Relaxed point defects in RhLiMg2 (Fm-3m)

Each is one defect in a periodic cell, named by the atoms that it adds and removes. Nearby atoms may have rearranged, and its site needn't be the most stable one. Unless it was free, the lattice is the bulk crystal's, which may come from another functional.

One interstitial H atom (HLi4Mg8Rh4), relaxed in r2SCAN with the lattice free:
17
Lattice="0 0.0001 -6.4619 6.3235 0 0 0 -6.3235 -0.0001" pbc="T T T"
Li 3.165 -6.269 -6.352
Mg 1.564 -4.667 -4.867
Mg 4.767 -4.667 -4.867
Mg 1.564 -1.547 -4.867
Mg 4.767 -1.547 -4.867
Li 0.003 -6.269 -3.252
Rh 3.165 -6.269 -3.314
Li 3.165 -3.107 -3.252
Rh 0.003 -3.107 -3.229
H 3.165 -6.269 -1.688
Mg 1.585 -4.688 -1.622
Mg 4.746 -4.688 -1.622
Mg 1.585 -1.526 -1.622
Mg 4.746 -1.526 -1.622
Rh 0.003 -6.269 -0.006
Li 0.003 -3.107 -0.045
Rh 3.165 -3.107 -0.006
